Relaxed structures from a DFT study of the aqueous cleavage of the Si-O bond of Si(OSiH3)2(CH3)-OSiH3 (a cluster model of a low-k organosilicate) by NH3; 3 further explicit waters

They can include metastable forms and fragments. Learned potentials proposed many of the starting structures.

The reactants' complex (1 C, 21 H, 1 N, 6 O and 4 Si atoms, singlet), relaxed in B3LYP-D4 in a continuum of water:
33
pbc="F F F"
C 0.155 3.324 -0.116
Si 0.257 1.492 -0.171
O 0.186 0.858 1.339
Si 1.03 -0.021 2.458
O 1.635 0.969 -0.864
Si 2.389 0.322 -2.177
O -0.994 0.84 -1.015
Si -2.498 1.168 -1.625
N 1.928 -2.691 -0.062
O -2.686 0.363 1.995
O -2.392 -2.308 1.286
O -0.654 -2.061 -0.778
H -0.775 3.646 0.378
H 1.006 3.74 0.446
H 0.172 3.744 -1.135
H 0.983 0.708 3.746
H 0.394 -1.348 2.611
H 2.434 -0.182 2.016
H 3.552 -0.461 -1.702
H 2.854 1.416 -3.064
H 1.456 -0.555 -2.921
H -3.094 2.318 -0.908
H -2.372 1.489 -3.066
H -3.333 -0.041 -1.451
H 2.417 -3.113 -0.855
H 2.542 -1.957 0.299
H 1.88 -3.41 0.664
H -2.615 -0.591 1.754
H -1.793 0.705 1.822
H -1.934 -2.757 2.013
H -1.723 -2.262 0.551
H 0.302 -2.234 -0.514
H -0.709 -1.106 -0.956

The products' complex (1 C, 21 H, 1 N, 6 O and 4 Si atoms, singlet), relaxed in B3LYP-D4 in a continuum of water:
33
pbc="F F F"
C -2.753 -0.409 1.328
Si -0.919 -0.355 0.94
O -0.973 -0.848 -0.731
Si -1.926 -1.672 -1.759
O 0.051 -1.644 1.408
Si 0.942 -2.715 0.536
O 0.807 1.744 -1.882
Si 0.799 0.74 -3.197
N -0.65 0.249 2.924
O -0.154 1.098 0.607
O 2.218 1.854 1.684
O 3.116 2.506 -0.805
H -2.959 -1.219 2.047
H -3.078 0.531 1.801
H -3.388 -0.575 0.445
H -2.637 -2.79 -1.08
H -1.101 -2.247 -2.851
H -2.958 -0.79 -2.371
H 1.699 -3.54 1.51
H 0.093 -3.618 -0.28
H 1.907 -2.026 -0.357
H 1.541 1.363 -4.324
H 1.425 -0.571 -2.896
H -0.615 0.549 -3.587
H 0.343 0.343 3.151
H 0.06 1.248 -0.343
H -1.089 1.151 3.127
H -1.041 -0.429 3.583
H 1.689 2.065 -1.533
H 1.318 1.593 1.361
H 2.067 2.608 2.274
H 2.881 2.35 0.146
H 3.288 3.457 -0.876

An intermediate (1 C, 21 H, 1 N, 6 O and 4 Si atoms, singlet), relaxed in B3LYP-D4 in a continuum of water:
33
pbc="F F F"
C 1.141 -0.164 -1.56
Si 0.24 -0.638 0.003
O 0.892 -1.747 1.052
Si 1.623 -3.141 1.478
O -1.382 -0.252 0.206
Si -2.156 0.611 1.387
O 0.765 0.726 0.988
Si 1.729 0.77 2.315
N -0.531 -2.263 -1.058
O -2.574 0.473 -2.313
O 0.407 3.102 -0.312
O -0.859 2.634 -2.707
H 0.434 -0.031 -2.394
H 1.83 -0.976 -1.848
H 1.725 0.76 -1.448
H 0.985 -4.299 0.798
H 1.502 -3.311 2.945
H 3.059 -3.1 1.105
H -1.69 0.207 2.734
H -1.972 2.071 1.214
H -3.598 0.294 1.257
H 1.123 0.075 3.478
H 1.921 2.199 2.672
H 3.063 0.169 2.054
H -1.108 -1.95 -1.843
H -2.235 0.117 -1.47
H -1.132 -2.848 -0.472
H 0.187 -2.876 -1.454
H -0.41 2.809 -1.841
H -0.187 3.623 0.249
H 0.533 2.252 0.179
H -1.333 3.453 -2.912
H -1.993 1.251 -2.481

A reactant or product on its own (1 C, 11 H, 1 N, 2 O and 3 Si atoms, singlet), relaxed in B3LYP-D4 in a continuum of water:
18
pbc="F F F"
C 0.162 0.329 2.391
Si 0.469 0.326 0.573
N 1.737 1.388 0.156
O -0.971 0.665 -0.17
Si -1.648 1.152 -1.586
O 0.919 -1.159 0.018
Si 0.317 -2.515 -0.691
H -0.072 1.348 2.742
H -0.691 -0.321 2.642
H 1.047 -0.028 2.941
H 1.739 2.34 0.519
H 2.148 1.359 -0.776
H -0.718 0.918 -2.719
H -2.895 0.381 -1.805
H -1.972 2.598 -1.516
H 1.45 -3.281 -1.258
H -0.631 -2.151 -1.774
H -0.391 -3.348 0.313
